Relaxed surfaces of Si3N4 (C2/m)

Miller indices refer to the conventional cell with roughly a = 20.0 Å, b = 2.9 Å, c = 11.9 Å, beta = 98.9°. A slab's termination, or an adsorbate's site, needn't be the most stable one. Unless it was free, the lattice is the bulk crystal's, which may come from another functional.

A (001) slab (16 N and 12 Si atoms), relaxed in r2SCAN:
28
Lattice="2.9021 0 0 -1.451 9.9736 0 0 0 23.9233" pbc="T T F"
N 0 2.631 6.893
N 1.451 5.036 7.438
Si 0 1.27 7.683
Si 0 4.073 7.686
N 0 7.484 7.967
N 1.451 0.413 8.076
Si 1.451 6.552 8.25
Si 0 8.893 8.992
N 0 3.799 9.482
N 1.451 8.826 9.931
N 1.451 6.132 9.954
Si 1.451 4.412 10.21
Si 1.451 7.436 11.051
N 1.451 4.114 11.922
N 0 7.492 12.002
Si 0 4.171 12.872
Si 0 7.195 13.714
N 0 2.781 13.992
N 0 5.475 13.97
N 1.451 7.808 14.441
Si 1.451 2.713 14.932
Si 0 5.055 15.674
N 1.451 1.22 15.847
N 1.451 4.123 15.956
Si 0 0.363 16.241
Si 1.451 7.533 16.237
N 0 6.57 16.485
N 1.451 8.975 17.03

A (100) slab (32 N and 24 Si atoms), relaxed in r2SCAN:
56
Lattice="2.9021 0 0 0 11.8254 0 0 0 32.2449" pbc="T T F"
N 0 8.455 7.275
Si 0 10.03 7.346
N 1.451 10.99 7.41
N 0 1.376 8.523
Si 1.451 0.455 8.602
N 0 5.937 8.787
Si 0 7.7 8.757
N 1.451 3.608 9.504
Si 1.451 5.342 9.522
Si 0 2.706 9.728
N 1.451 8.107 9.675
N 1.451 11.525 10.187
Si 0 0.121 11.051
N 0 1.858 11.213
N 1.451 5.84 11.188
Si 1.451 7.59 11.318
N 0 8.034 12.168
Si 1.451 5.037 12.692
N 0 11.375 12.682
Si 0 2.381 12.877
N 0 4.102 12.921
N 1.451 1.732 13.598
Si 1.451 11.8 13.562
N 1.451 6.38 13.85
Si 0 7.33 13.778
N 0 8.543 15.009
N 1.451 11.059 15.079
Si 1.451 9.362 15.511
Si 1.451 11.534 16.734
N 0 0.528 17.236
N 1.451 9.837 17.166
N 1.451 2.691 18.395
Si 0 1.741 18.467
N 1.451 7.339 18.647
Si 1.451 9.096 18.683
N 0 4.969 19.324
Si 0 6.689 19.368
Si 1.451 4.033 19.553
N 0 9.521 19.562
N 0 1.036 20.077
Si 1.451 1.481 20.927
N 0 7.213 21.032
N 1.451 3.23 21.057
Si 0 8.95 21.194
N 1.451 9.371 22.058
Si 0 6.365 22.517
N 1.451 0.963 22.57
Si 1.451 3.728 22.723
N 1.451 5.463 22.741
Si 0 1.371 23.488
N 0 3.134 23.458
Si 1.451 8.615 23.643
N 0 7.694 23.722
N 1.451 9.906 24.835
Si 0 10.866 24.899
N 0 0.616 24.97

A (201) slab (64 N and 48 Si atoms), relaxed in r2SCAN:
112
Lattice="5.8041 0 0 -1.451 16.4891 0 0 0 29.2422" pbc="T T F"
Si 1.335 12.223 6.72
Si 4.477 12.215 6.713
N 2.909 13.044 7.048
N -0.001 13.237 7.231
N 1.439 10.862 7.839
N 4.374 10.858 7.84
Si 2.911 13.706 8.729
Si 0.005 10.793 8.817
Si 2.907 10.811 8.774
Si 0.002 13.747 8.861
N 1.479 14.591 9.171
N 4.336 14.594 9.216
N 2.906 12.256 9.728
N 0.006 9.402 9.834
N 2.906 9.42 9.81
N 0.006 12.239 9.773
N 0.814 2.313 9.89
N 5.004 2.315 9.883
N 1.462 7.031 10.472
N 4.352 7.031 10.478
Si 1.466 8.806 10.565
Si 4.348 8.808 10.561
N 2.907 4.526 10.786
Si 1.378 3.637 10.945
Si 4.438 3.639 10.94
Si 1.471 15.04 10.871
Si 4.345 14.975 10.946
N 2.909 0.299 11.046
N 0.006 4.673 10.986
Si 2.906 6.271 11.077
Si 0.007 6.36 11.132
Si 1.374 1.17 11.157
Si 4.442 1.173 11.15
N 0.004 0.138 11.352
Si 2.898 12.519 11.428
Si 0.014 12.516 11.456
N 0.03 14.289 11.507
N 2.882 14.284 11.55
N 4.345 9.095 12.247
N 1.461 11.901 12.185
N 4.353 11.924 12.184
N 1.504 2.489 12.27
N 4.31 2.489 12.261
N 1.47 9.087 12.253
N 2.905 6.723 12.796
N 0.007 6.782 12.83
Si 1.467 7.618 13.212
Si 4.347 7.617 13.195
Si 1.459 10.524 13.228
Si 4.354 10.536 13.22
Si 1.47 2.822 13.935
Si 4.343 2.814 13.925
N 0.002 10.48 14.189
N 2.909 10.487 14.2
N -0.001 3.683 14.34
N 2.913 3.706 14.361
N 1.461 8.216 14.847
N 4.351 8.194 14.825
N 1.458 1.42 14.997
N 4.354 1.412 14.986
Si -0.011 9.077 15.251
Si 2.921 9.085 15.261
Si 0 1.376 15.958
Si 2.91 1.364 15.966
Si -0.007 4.282 15.975
Si 2.917 4.283 15.991
N 1.453 5.118 16.356
N 4.359 5.177 16.39
N -0.01 2.813 16.933
N 2.919 2.805 16.939
N -0.044 9.411 16.916
N 2.954 9.411 16.925
N 1.459 16.465 17.002
N 4.352 16.487 17.001
N 2.93 14.104 17.636
N -0.021 14.099 17.679
Si -0.005 15.873 17.73
N 1.456 11.761 17.834
Si 2.915 15.869 17.758
Si 0.086 10.73 18.029
Si 2.822 10.727 18.036
Si 1.453 5.54 18.055
Si 4.358 5.629 18.109
N 4.355 11.601 18.14
N 1.453 7.227 18.2
Si 0.082 8.262 18.241
Si 2.825 8.261 18.246
Si 1.468 13.413 18.24
Si 4.342 13.349 18.316
N 4.356 7.374 18.4
Si -0.006 3.094 18.621
Si 2.915 3.092 18.625
N -0.003 4.869 18.714
N 2.911 4.868 18.708
N 0.645 9.587 19.296
N 2.26 9.585 19.303
N 1.454 2.498 19.353
N 4.358 2.479 19.376
N 0.003 16.149 19.413
N 2.906 16.133 19.458
N 1.477 13.795 19.971
N 4.333 13.798 20.015
Si 0.006 14.642 20.325
Si 1.455 1.107 20.369
Si 4.357 1.089 20.412
Si 2.902 14.683 20.458
N 0.021 1.037 21.347
N 2.89 1.041 21.346
N 0.01 15.151 21.955
N 2.904 15.345 22.138
Si -1.326 16.166 22.466
Si 1.335 16.174 22.473

A (31-1) slab (64 N and 48 Si atoms), relaxed in r2SCAN:
112
Lattice="10.8822 0 0 -2.6576 11.8827 0 0 0 24.267" pbc="T T F"
N 2.829 5.597 6.866
N 6.469 1.739 7.439
Si 3.154 4.113 7.474
N 1.775 8.393 7.456
N 3.464 2.176 7.607
N -0.631 10.093 7.639
N 4.938 4.115 7.751
N 7.411 11.073 7.777
Si 2.517 6.852 7.886
Si 6.22 9.891 8.005
Si 10.193 0.823 8.079
Si 5.055 2.363 8.143
N 0.939 0.868 8.242
Si 7.617 2.555 8.191
Si 3.137 9.307 8.224
N 6.667 8.368 8.286
N 3.913 7.797 8.434
Si 0.616 9.309 8.356
Si -1.734 10.917 8.445
N 1.721 3.685 8.45
N 4.64 10.403 8.484
N 9.061 1.872 8.736
Si 2.132 2.038 8.676
Si 5.984 4.944 8.686
N 1.958 10.323 9.011
N 7.278 3.925 9.194
Si 5.405 7.787 9.259
N 1.698 6.296 9.422
Si 1.856 4.658 9.837
N 5.641 6.145 9.781
N 0.045 8.536 9.891
N 5.216 2.292 9.96
N -1.897 10.603 10.223
Si 4.884 10.456 10.256
N 2.394 1.846 10.414
Si 8.976 1.361 10.468
N 3.49 4.386 10.505
N 6.218 11.509 10.535
Si 1.2 7.432 10.581
Si 6.562 3.16 10.659
N 5.2 8.792 10.703
Si 2.095 10.183 10.693
Si 3.817 2.699 10.921
N 10.583 1.288 10.979
N 0.734 4.032 11.012
Si -0.637 9.667 10.978
Si 4.74 5.41 11.099
N 2.462 8.495 11.067
N 3.538 11 11.205
Si 7.837 11.43 11.174
Si 0.995 2.339 11.344
N 7.807 2.219 11.383
N 0.702 10.645 11.618
N 5.935 4.287 11.791
Si 3.999 8.23 11.817
N 0.521 6.663 12.023
N 4.221 6.567 12.244
Si 0.743 5 12.45
N -1.193 8.943 12.476
N 4.04 2.585 12.649
Si 3.747 10.891 12.923
N 7.818 11.011 12.884
Si 7.788 1.8 13.093
N 1.204 2.23 13.062
N 2.28 4.736 13.2
Si 0.001 7.82 13.168
N 7.699 0.059 13.288
Si 5.379 3.563 13.289
N 4.008 9.198 13.255
Si 0.925 10.532 13.346
Si 2.647 3.047 13.574
N -0.458 4.438 13.564
Si -1.82 10.07 13.608
N 9.406 1.721 13.732
Si 3.542 5.798 13.686
N 1.252 8.844 13.762
Si 6.648 11.869 13.799
N 2.348 11.384 13.853
N 6.639 2.627 14.044
Si -0.142 2.774 14.011
N -0.474 10.938 14.307
N 4.697 4.695 14.376
Si 2.885 8.572 14.43
N -0.899 7.085 14.486
N 3.044 6.934 14.845
Si -0.663 5.443 15.008
N 8.346 9.305 15.073
N 2.784 2.907 15.256
N 6.563 11.358 15.531
Si -1.242 8.286 15.581
Si 2.61 11.192 15.591
Si 6.476 2.313 15.822
N 0.102 2.827 15.783
N 0.829 5.433 15.833
N 3.021 9.545 15.817
Si 4.126 3.921 15.911
N 6.461 0.48 16.025
Si 1.605 3.923 16.043
N 8.957 4.862 15.981
Si 8.007 10.675 16.076
Si -0.313 10.867 16.124
Si 8.089 0.524 16.188
Si 9.404 3.339 16.262
Si 2.225 6.378 16.381
N 8.213 2.157 16.49
N -0.196 9.115 16.515
N 5.373 3.137 16.627
N 1.278 11.054 16.66
N 2.967 4.837 16.811
Si 1.588 9.117 16.793
N -1.727 11.491 16.828
N 1.913 7.633 17.401

A (310) slab (64 N and 48 Si atoms), relaxed in r2SCAN:
112
Lattice="10.8822 0 0 -1.4968 11.7303 0 0 0 25.1514" pbc="T T F"
N 5.291 8.628 7.162
Si 6.065 7.237 7.709
N 2.891 10.372 7.672
N 7.568 7.941 7.875
N -0.61 8.643 7.859
Si -1.125 10.152 7.918
Si 6.748 9.514 8.029
N 0.047 11.368 7.961
Si 4.103 9.418 8.201
N 8.827 2.108 8.336
N 8.156 10.524 8.471
N 5.812 2.455 8.554
N 5.237 6.045 8.576
Si 1.762 11.015 8.615
Si 1.653 1.14 8.673
Si 9.164 7.671 8.703
N 3.283 1.11 8.858
Si 5.607 4.297 8.897
N 9.48 6.089 8.925
N 5.493 10.252 8.974
Si 7.417 2.568 9.162
Si 9.971 2.852 9.187
N 7.262 4.321 9.198
N 0.548 2.037 9.542
N 3.544 8.299 9.486
Si 4.47 2.131 9.554
N 4.098 3.839 9.674
Si 8.568 5.2 9.93
Si 4.656 7.055 9.983
Si 8.406 10.18 10.238
N 8.732 8.488 10.287
N 1.592 10.295 10.269
N 9.594 3.854 10.501
N 5.998 8 10.525
Si 5.61 9.753 10.596
N -1.167 11.168 10.734
Si 2.836 9.186 10.8
N 7.525 2.06 10.896
Si 0.424 1.142 11.105
N 4.702 1.59 11.216
N 3.975 6.095 11.238
Si 4.183 4.4 11.288
Si 7.577 7.65 11.252
N 7.031 10.475 11.261
N 7.851 5.96 11.359
Si 0.434 10.91 11.382
N 2.024 0.917 11.615
N 4.212 10.012 11.57
Si 8.888 2.831 11.688
Si 6.14 2.295 11.896
N 5.789 4.021 11.86
N 2.29 8.186 12.115
N 10.14 1.746 12.208
Si 3.302 1.847 12.23
N 3.045 3.57 12.283
Si 7.1 4.93 12.511
Si 3.446 6.948 12.641
N 7.501 8.309 12.868
Si 7.244 10.031 12.922
N 0.406 10.133 12.943
N 8.256 3.692 13.036
N 4.758 7.857 13.291
Si 4.406 9.583 13.255
Si 1.658 9.048 13.463
N 8.522 10.962 13.537
N 6.334 1.866 13.581
Si 10.112 0.969 13.77
N 2.696 5.918 13.793
N 3.515 1.403 13.891
Si 2.969 4.228 13.899
N 6.571 5.783 13.913
Si 6.363 7.478 13.864
N 5.844 10.288 13.936
Si -0.76 10.736 14.047
N 3.021 9.818 14.255
N 0.832 0.711 14.417
Si 7.71 2.692 14.351
Si 4.936 2.126 14.555
N 4.548 3.879 14.626
N 0.953 8.025 14.65
N 8.954 1.583 14.882
Si 2.141 1.699 14.913
N 1.814 3.39 14.865
Si 5.89 4.824 15.168
Si 1.978 6.678 15.222
N 6.448 8.04 15.477
Si 6.076 9.748 15.598
N -0.884 9.841 15.61
N 7.003 3.579 15.665
N 3.284 7.557 15.953
Si 0.575 9.026 15.965
Si 3.129 9.311 15.989
N 5.054 1.627 16.177
N 1.066 5.789 16.226
Si 4.939 7.582 16.254
N 7.263 10.768 16.293
Si 1.382 4.207 16.448
Si 8.785 0.863 16.537
Si 8.893 10.738 16.479
N 5.309 5.834 16.575
N 4.734 9.424 16.598
N 2.39 1.354 16.68
N 1.719 9.77 16.815
Si 6.443 2.46 16.95
Si 3.798 2.365 17.122
N 10.499 0.511 17.19
Si 0.789 1.727 17.233
N 0.274 3.236 17.292
N 2.978 3.937 17.276
Si 4.481 4.641 17.443
N 7.655 1.507 17.48
N 5.255 3.25 17.989

A (11-2) slab (64 N and 48 Si atoms), relaxed in r2SCAN:
112
Lattice="10.0786 0 0 -2.4517 12.9429 0 0 0 23.8999" pbc="T T F"
N 1.473 4.364 6.82
N 1.352 7.168 7.063
N 0.881 10.055 7.247
N 4.199 11.373 7.269
Si 2.492 10.874 7.361
N -1.28 11.974 7.579
N 0.502 1.848 7.74
Si 1.867 5.772 7.687
N 3.121 9.275 7.701
Si 1.637 3.088 7.755
Si 8.938 1.988 7.938
Si 1.539 8.565 7.855
N 5.24 3.176 8.015
N 3.715 5.6 8.047
Si 0.116 11.311 8.113
N 1.654 12.254 8.061
N 8.686 0.366 8.155
Si 6.572 4.05 8.166
Si 4.576 9.792 8.293
Si 0.391 0.151 8.404
Si 4.973 6.603 8.396
N 8.103 3.357 8.489
Si 4.879 12.313 8.52
N 6.439 5.678 8.754
Si 4.098 4.046 8.921
N 5.138 8.178 8.993
N 2.594 3.219 9.188
N 1.307 5.636 9.427
N 6.29 0.351 9.535
N 5.294 10.879 9.461
Si 2.27 12.545 9.613
N 1.296 8.5 9.657
N -0.011 10.994 9.888
N 0.737 0.337 10.166
Si 1.525 4.15 10.239
Si 8.506 3.335 10.26
N 2.672 10.966 10.34
N 0.119 3.183 10.415
Si 1.649 7.013 10.408
N 4.754 4.524 10.528
Si 6.266 5.417 10.51
Si 1.249 9.979 10.522
N 3.625 0.417 10.698
Si 4.75 7.905 10.726
N 8.327 1.709 10.849
N 3.37 6.88 10.818
Si -0.327 12.419 10.771
Si 4.331 10.833 10.894
Si 6.926 0.74 11.095
Si -0.042 1.552 11.076
N 7.634 4.548 11.108
N 6.031 6.869 11.392
Si 3.707 5.35 11.643
N 4.583 9.324 11.666
N 2.194 4.505 11.8
N 4.7 12.171 11.933
N 0.838 6.884 11.967
N 5.795 1.606 12.1
N 0.955 9.73 12.234
Si 4.283 0.762 12.257
N -0.493 12.186 12.507
N 0.355 1.563 12.792
Si 8.032 4.559 12.824
Si 1.063 5.372 12.805
Si 1.207 8.221 13.006
N -0.338 4.403 13.051
Si 5.865 6.635 13.129
N 2.168 12.174 13.082
N 4.365 5.695 13.202
Si 0.787 11.149 13.174
Si 1.724 0.694 13.39
N 3.236 1.587 13.372
Si 4.289 9.076 13.378
N 7.87 2.929 13.484
Si 3.889 12.041 13.492
Si -0.517 2.776 13.64
N 2.866 8.088 13.56
Si 6.465 1.961 13.661
N 7.253 5.775 13.733
N 5.548 8.06 14.012
N 4.241 10.554 14.243
Si 3.268 6.509 14.287
N 1.7 5.761 14.364
N 0.243 8.175 14.439
N 6.683 0.476 14.473
N 5.395 2.892 14.712
N 0.4 10.876 14.907
Si 3.892 2.065 14.979
N 1.551 0.433 15.146
N -0.113 2.755 15.411
Si 0.659 6.741 15.38
Si 7.598 5.961 15.496
Si 0.565 12.451 15.504
Si 0.962 9.263 15.607
Si 1.418 2.061 15.734
N -0.696 5.745 15.745
N 3.884 6.801 15.839
Si 5.422 7.743 15.787
N 4.275 0.511 15.852
N 2.75 2.935 15.884
Si 9.131 4.123 15.962
Si 3.998 10.489 16.045
Si 6.352 3.024 16.145
Si 6.122 0.34 16.213
N 7.488 4.263 16.16
N 2.417 9.779 16.199
N 6.818 7.081 16.321
Si 3.046 8.18 16.539
N 1.339 7.681 16.631
N 4.657 9 16.653
N 4.186 11.886 16.837
N 6.517 1.748 17.08

A (510) slab (80 N and 60 Si atoms), relaxed in r2SCAN:
140
Lattice="11.8254 0 0 1.3774 12.2561 0 0 0 27.3818" pbc="T T F"
N 9.215 1.183 7.301
N 11.26 3.417 7.38
Si 7.747 0.708 7.979
Si 10.137 2.464 8.087
Si 12.227 4.3 8.323
N 2.005 4.487 8.354
N 9.661 11.456 8.47
Si 11.312 12.107 8.469
N 3.071 1.756 8.636
N 6.677 1.844 8.624
Si 4.882 1.8 8.968
Si 11.602 9.103 9.019
N 10.816 1.178 9.144
N 10.047 8.747 9.087
N 3.71 11.079 9.061
Si 2.879 3.384 9.217
N 9.096 3.415 9.197
N 12.16 10.72 9.228
N 12.674 7.823 9.341
N 4.649 3.483 9.385
N 4.731 0.246 9.62
Si 2.972 0.32 9.565
N 11.346 5.171 9.622
Si 9.206 10.132 9.632
Si 7.739 2.578 9.896
N 7.598 10.075 9.87
Si 2.336 7.689 10.106
Si 4.341 10.064 10.136
Si 10.058 4.268 10.357
Si 12.117 6.442 10.412
Si 6.831 11.293 10.625
N 8.537 1.285 10.729
Si 10.319 1.461 10.741
N 2.021 6.226 10.774
N 3.356 8.816 10.776
N 2.366 3.486 10.976
N 6.893 3.632 10.964
Si 5.179 3.659 10.986
Si 11.796 10.887 11.004
N 10.079 10.789 11.101
N 2.46 0.624 11.279
N 10.764 2.997 11.376
N 5.377 10.572 11.373
N 9.171 5.212 11.516
N 10.88 0.144 11.71
Si 2.782 4.99 11.692
N 4.525 5.099 11.705
N 12.621 9.599 11.788
Si 9.389 12.221 11.786
N 4.631 2.269 11.899
N 11.367 6.973 11.915
N 7.682 12.185 11.898
Si 2.872 2.156 11.952
Si 7.822 4.315 12.234
Si 2.473 9.375 12.249
Si 4.451 11.639 12.346
Si 10.132 6.012 12.709
Si 5.393 1.04 12.837
Si 12.147 8.255 12.793
Si 10.355 3.216 13.046
N 8.608 3.088 13.126
N 2.02 7.996 13.126
N 3.223 10.662 13.105
Si 5.164 5.345 13.299
N 6.886 5.356 13.255
N 8.687 0.315 13.366
Si 10.426 0.34 13.367
N 2.309 5.218 13.355
N 4.013 0.169 13.558
N 2.404 2.36 13.647
N 10.799 4.743 13.734
N 9.19 6.933 13.824
N 10.894 1.884 14.027
Si 2.777 6.763 14.015
N 4.516 6.787 14.016
N 6.317 1.747 14.127
Si 8.039 1.757 14.083
Si 2.848 3.887 14.336
N 4.595 4.014 14.256
N 11.357 8.697 14.277
N 12.56 11.363 14.256
Si 7.81 6.062 14.545
Si 2.433 11.104 14.589
Si 3.071 1.091 14.673
Si 10.129 7.72 15.035
Si 5.381 2.788 15.148
Si 12.107 9.984 15.132
Si 10.331 4.946 15.43
N 1.836 0.129 15.467
N 8.572 4.834 15.482
N 6.898 7.174 15.484
Si 5.191 7.138 15.596
N 1.959 9.759 15.594
N 8.677 2.004 15.677
Si 10.421 2.113 15.69
N 2.323 6.958 15.672
N 4.031 1.89 15.866
N 2.439 4.105 16.006
N 9.203 8.786 16.009
N 10.742 6.478 16.103
N 4.501 8.57 16.281
Si 8.024 3.444 16.396
N 6.31 3.471 16.418
N 10.837 3.617 16.405
Si 2.784 8.471 16.378
N 11.182 0.876 16.608
Si 2.884 5.641 16.641
N 11.224 10.543 16.606
N 4.665 5.817 16.653
Si 7.749 8.066 16.757
Si 1.086 0.66 16.97
Si 3.145 2.834 17.025
Si 10.239 9.295 17.246
Si 12.244 11.669 17.276
Si 5.463 4.525 17.486
N 6.982 9.284 17.511
Si 5.374 9.227 17.75
N 1.857 1.931 17.76
Si 10.231 6.783 17.817
N 8.471 6.857 17.762
N 8.553 3.62 17.997
N 1.906 11.535 18.041
N 4.107 3.688 18.185
Si 10.324 3.719 18.165
N 2.387 5.925 18.238
N 2.42 8.639 18.154
N 10.87 8.279 18.321
N 4.533 10.612 18.295
Si 8.321 5.303 18.414
Si 2.978 10.255 18.363
N 10.132 5.346 18.746
N 6.525 5.259 18.758
Si 3.268 7.251 18.913
N 4.919 7.903 18.912
N 11.198 2.615 19.028
Si 0.976 2.802 19.059
Si 3.066 4.639 19.295
Si 5.456 6.395 19.403
N 1.943 3.685 20.002
N 3.988 5.92 20.081

A (111) slab (64 N and 48 Si atoms), relaxed in r2SCAN:
112
Lattice="10.0786 0 0 -1.1983 12.1172 0 0 0 25.0627" pbc="T T F"
N 6.48 3.032 6.761
N 9.401 2.995 7.12
Si 7.895 3.582 7.344
N 7.627 9.644 7.312
Si 7.171 11.077 7.841
N 9.555 0.158 7.9
N 3.653 3.114 7.871
N 7.162 6.891 7.945
N 5.025 8.798 7.909
Si 5.383 3.244 7.998
Si 3.555 8.012 8.023
N 2.617 9.429 8.015
Si 6.806 8.445 8.184
Si 9.715 1.93 8.294
N 5.169 4.941 8.451
N 1.35 1.54 8.603
Si 3.51 4.834 8.613
Si 4.324 10.236 8.636
Si -0.206 12.037 8.573
N 3.038 6.613 8.814
N 7.763 4.388 8.902
Si 6.637 5.722 8.938
N 5.785 11.218 8.897
Si 2.657 2.521 9.109
N 5.956 2.4 9.511
Si 1.87 9.827 9.517
N 0.428 10.818 9.558
N 2.303 4.137 9.683
N 8.883 2.047 9.899
Si 7.503 3.108 9.986
N 6.84 8.876 9.964
N 3.34 10.648 10.029
Si 6.544 10.506 10.394
N 3.344 1.673 10.494
Si 2.885 7.248 10.506
N 1.629 8.505 10.627
N 6.333 6.144 10.66
N 7.959 11.401 10.728
N 4.299 8.184 10.847
Si 4.909 2.341 10.86
Si 6.032 7.782 11.013
Si -0.452 11.132 11.095
Si 9.278 0.991 11.179
N 4.534 4.001 11.318
Si 2.83 4.37 11.292
Si 3.96 9.842 11.42
N 0.882 0.717 11.452
N 7.245 3.639 11.63
Si 5.969 4.859 11.727
N 2.592 6.025 11.673
N 5.5 10.517 11.788
Si 2.269 1.621 11.869
N 5.577 1.594 12.305
Si 1.379 9.005 12.288
N 2.039 3.276 12.373
N 0.012 10.073 12.366
N 8.451 1.308 12.696
N 6.424 8.105 12.69
Si 7.084 2.376 12.775
N 2.885 9.787 12.757
Si 6.194 9.759 13.193
N 2.962 0.864 13.275
Si 2.493 6.522 13.335
N 5.871 5.356 13.39
N 1.217 7.742 13.432
Si 4.502 1.539 13.643
N 7.581 10.664 13.611
N 3.929 7.38 13.744
Si 5.633 7.011 13.771
Si -0.816 10.39 13.884
Si 8.915 0.249 13.967
Si 2.43 3.599 14.05
N 4.163 3.197 14.216
Si 3.553 9.04 14.203
N -0.695 12.097 14.334
N 6.834 2.876 14.435
N 2.13 5.237 14.403
Si 5.577 4.133 14.556
N 5.119 9.708 14.569
Si 1.918 0.875 14.669
N 5.122 0.733 15.034
N 1.623 2.505 15.098
Si 0.96 8.273 15.077
N -0.42 9.334 15.164
N 6.16 7.244 15.38
N 8.034 0.563 15.505
Si 6.593 1.554 15.545
N 2.507 8.981 15.552
Si 5.805 8.86 15.954
Si 1.826 5.659 16.125
N 2.677 0.163 16.166
N 5.424 4.767 16.249
N 0.7 6.993 16.161
Si 4.138 1.145 16.427
Si 4.952 6.547 16.45
N 7.112 9.841 16.46
Si 7.47 11.461 16.489
N 3.294 6.44 16.612
Si 8.826 9.451 16.769
Si 1.656 2.936 16.879
N 5.845 1.952 17.047
Si 4.907 3.368 17.04
N 1.301 4.49 17.118
Si 3.079 8.137 17.065
Si 1.291 0.304 17.222
N 3.438 2.582 17.154
N 4.81 8.267 17.192
N -1.092 11.223 17.163
Si 0.567 7.799 17.719
N 0.835 1.737 17.751
N 9.14 8.386 17.943
N 1.982 8.349 18.302

A (11-3) slab (80 N and 60 Si atoms), relaxed in r2SCAN:
140
Lattice="10.0786 0 0 -2.8695 14.4015 0 0 0 26.876" pbc="T T F"
N 4.212 11.575 7.352
Si 2.513 11.091 7.499
N -1.218 12.314 7.535
N 0.886 10.262 7.556
N 1.356 7.381 7.903
N 1.677 12.566 7.95
N 6.297 13.674 7.955
N 3.132 9.566 8.116
N 1.442 4.569 8.162
Si 0.148 11.673 8.176
Si -2.296 13.179 8.332
Si 1.555 8.907 8.413
Si 4.982 12.777 8.352
Si 4.579 10.224 8.587
Si 1.862 6.112 8.756
N 3.723 5.986 9.124
N 3.836 13.85 9.232
Si 1.686 3.462 9.276
Si 4.977 7.05 9.264
Si 2.287 13.12 9.422
N 0.574 2.201 9.473
N 5.272 3.604 9.524
Si 6.601 4.496 9.496
Si 9.003 2.458 9.628
N 5.137 8.699 9.575
N 5.313 11.448 9.568
N 6.453 6.199 9.787
N 8.142 3.879 9.948
N -1.736 13.819 9.91
N 0.018 11.621 9.992
N 1.322 9.137 10.213
N 8.725 0.993 10.347
Si 4.127 4.624 10.254
N 1.162 14.131 10.317
N 2.682 11.698 10.435
Si 0.369 0.757 10.542
N 1.308 6.267 10.497
Si -0.298 13.171 10.618
Si 7.311 0.074 10.696
N 2.626 3.844 10.668
Si 1.275 10.746 10.808
Si 4.352 11.659 10.958
Si 1.656 7.806 11.213
Si 4.751 8.738 11.309
Si 1.541 4.937 11.537
N 6.228 1.133 11.556
Si 6.284 6.254 11.558
N 3.383 7.732 11.619
Si 8.515 4.146 11.713
Si 4.685 0.354 11.787
N 4.78 5.372 11.753
N 4.745 13.145 11.784
N 0.135 3.989 11.875
N 4.594 10.301 11.994
N 0.753 1.174 12.2
N 6.046 7.843 12.163
N 7.65 5.508 12.32
N -0.459 13.266 12.36
N 8.308 2.687 12.641
N 1.001 10.809 12.556
N 3.594 1.361 12.702
Si 3.725 6.378 12.696
N 0.849 7.951 12.785
N 2.207 13.4 12.825
Si -0.059 2.545 12.872
Si 2.126 0.441 12.984
Si 6.898 1.764 13.029
N 2.218 5.562 13.008
Si 0.856 12.414 13.184
Si 3.877 13.306 13.289
Si 1.243 9.452 13.587
Si 4.264 10.343 13.692
Si 1.092 6.591 13.847
N 5.771 2.794 13.868
Si 5.864 7.915 13.892
Si 8.049 5.811 14.004
N 7.14 0.405 14.091
N 2.913 9.357 14.051
Si 4.265 1.977 14.18
N -0.318 5.668 14.235
N 4.396 6.994 14.174
N 4.119 11.948 14.32
N 5.579 9.491 14.516
N 0.339 2.848 14.556
N 1.943 0.513 14.713
N 7.237 7.182 14.676
N 0.526 12.456 14.882
N 7.855 4.367 15.001
N 3.209 2.984 15.123
Si 3.305 8.002 15.089
N 0.375 9.612 15.092
Si -0.526 4.209 15.163
N 4.606 0.624 15.257
Si 1.706 2.102 15.318
Si 6.449 3.418 15.339
N 1.761 7.223 15.32
Si 0.37 14.019 15.567
Si 6.334 0.55 15.663
Si 0.768 11.098 15.918
Si 3.845 12.012 16.068
N 5.364 4.511 16.208
Si 0.678 8.282 16.18
Si 7.62 7.599 16.334
Si 5.418 9.586 16.258
N 6.682 2.088 16.379
N 2.438 11.059 16.441
N -0.735 7.362 16.529
Si 3.863 3.732 16.622
N 3.958 8.626 16.559
N 3.798 13.62 16.663
N -0.152 4.477 16.928
N 5.102 11.136 16.884
N 6.856 8.938 16.966
N 1.537 2.157 17.089
Si -1.013 5.898 17.248
N -0.193 11.309 17.308
N -0.017 14.058 17.301
Si 1.389 3.86 17.38
N 2.717 4.752 17.352
N 7.416 6.154 17.403
Si 2.833 9.637 17.454
Si 3.013 1.306 17.612
Si 6.304 4.894 17.6
N 1.284 8.907 17.644
N 4.267 2.37 17.752
Si 6.127 2.243 18.12
Si 0.541 12.533 18.289
Si 7.416 9.578 18.544
Si 0.138 9.98 18.524
Si 3.565 13.85 18.463
N 6.547 3.787 18.714
Si 4.972 11.084 18.7
N 1.988 13.191 18.76
N -1.177 9.083 18.921
N 3.443 10.191 18.926
N 6.634 0.974 18.973
N 6.338 10.443 19.341
N 4.234 12.495 19.32
Si 2.607 11.666 19.377
N 0.908 11.183 19.524
